Relaxed point defects in AcWO4Cl (P21/c)

Each is one defect in a periodic cell, named by the atoms that it adds and removes. Nearby atoms may have rearranged, and its site needn't be the most stable one. Unless it was free, the lattice is the bulk crystal's, which may come from another functional.

Th in place of one Ac atom (Ac7Cl8O32ThW8, charge -1), loosely relaxed in r2SCAN:
56
Lattice="0.0003 5.9486 -8.1831 -0.0003 5.9486 8.1831 9.8394 5.9486 0.0512" pbc="T T T"
Th 2.294 7.021 -7.168
O 2.697 8.782 -5.394
Cl 9.647 13.453 -5.246
O 6.403 7.748 -5.108
Ac 7.789 10.145 -5.067
O 5.273 10.428 -5.131
O 2.538 6.104 -5.014
O 7.211 11.845 -3.213
Cl 0.229 4.427 -3.082
O 4.579 7.362 -3.064
Ac 2.071 7.667 -3.103
O 3.411 10.091 -2.964
O 7.159 9.008 -2.869
W 6.319 7.394 -2.768
W 6.316 13.364 -2.755
W 3.536 4.436 -1.232
O 2.556 6.023 -1.228
W 3.524 10.375 -1.184
O 5.304 4.395 -1.115
O 2.666 12.01 -1.141
O 6.445 7.113 -1.002
Ac 7.791 10.661 -0.967
O 6.398 13.077 -0.972
Cl 9.525 13.397 -1.031
Cl 9.659 7.362 -0.858
O 5.276 10.345 -0.934
O 2.622 2.83 -0.809
O 2.628 8.845 -0.787
O 3.482 4.736 0.903
O 7.214 8.964 0.859
O 7.24 14.911 0.855
Cl 0.254 4.569 1.006
Ac 2.024 7.213 0.988
Cl 0.258 10.453 1.016
O 4.55 13.45 1.015
O 4.587 7.434 1.051
O 3.324 10.845 1.081
O 7.157 5.84 1.224
O 7.191 11.819 1.224
W 6.323 7.455 1.348
W 6.321 13.413 1.3
W 3.541 4.467 2.692
O 2.596 8.816 2.863
W 3.523 10.428 3.015
O 5.29 10.434 3.034
O 6.445 7.734 3.116
Ac 7.806 10.156 3.107
Cl 9.536 13.41 3.13
O 2.608 5.936 3.205
O 7.233 11.847 4.939
O 3.387 10.167 5.048
Cl 0.276 4.435 5.099
O 4.579 7.404 5.113
Ac 2.079 7.719 5.097
O 7.199 9.003 5.306
Ac 7.806 10.661 7.203

Th in place of one Ac atom (Ac7Cl8O32ThW8, atomic moments summing to 0.9 μB), loosely relaxed in r2SCAN:
56
Lattice="0.0003 5.9486 -8.1831 -0.0003 5.9486 8.1831 9.8394 5.9486 0.0512" pbc="T T T"
Th 2.27 6.964 -7.153
O 2.708 8.8 -5.402
Cl 9.661 13.437 -5.234
O 6.386 7.749 -5.103
Ac 7.803 10.158 -5.059
O 5.257 10.427 -5.123
O 2.571 6.107 -5.025
O 7.202 11.844 -3.228
Cl 0.25 4.419 -3.076
Ac 2.058 7.682 -3.122
O 4.577 7.373 -3.044
O 3.409 10.094 -2.981
O 7.155 9.002 -2.868
W 6.311 13.356 -2.757
W 6.314 7.397 -2.729
W 3.514 4.411 -1.309
O 2.638 6.018 -1.223
W 3.529 10.366 -1.213
O 5.269 4.435 -1.111
O 2.69 12.016 -1.134
O 6.444 7.115 -0.969
Ac 7.804 10.662 -0.966
O 6.391 13.063 -0.989
Cl 9.546 13.387 -1.036
Cl 9.68 7.364 -0.852
O 5.273 10.326 -0.943
O 2.655 2.866 -0.804
O 2.636 8.848 -0.791
O 7.204 14.906 0.848
O 3.475 4.766 0.915
O 7.208 8.97 0.863
Cl 0.262 4.586 1.004
Ac 2.01 7.226 0.999
Cl 0.264 10.438 1.012
O 4.537 13.455 1.007
O 4.586 7.446 1.072
O 3.318 10.846 1.058
O 7.151 5.841 1.231
O 7.166 11.832 1.218
W 6.303 13.416 1.325
W 6.325 7.46 1.357
W 3.535 4.468 2.676
O 2.588 8.809 2.879
W 3.542 10.406 2.954
O 5.304 10.466 3.04
O 6.457 7.74 3.122
Ac 7.818 10.152 3.113
Cl 9.528 13.411 3.12
O 2.636 5.935 3.219
O 7.218 11.859 4.951
Cl 0.285 4.454 5.112
O 4.573 7.406 5.11
Ac 2.039 7.661 5.08
O 3.377 10.106 5.056
O 7.17 9.006 5.32
Ac 7.82 10.671 7.211
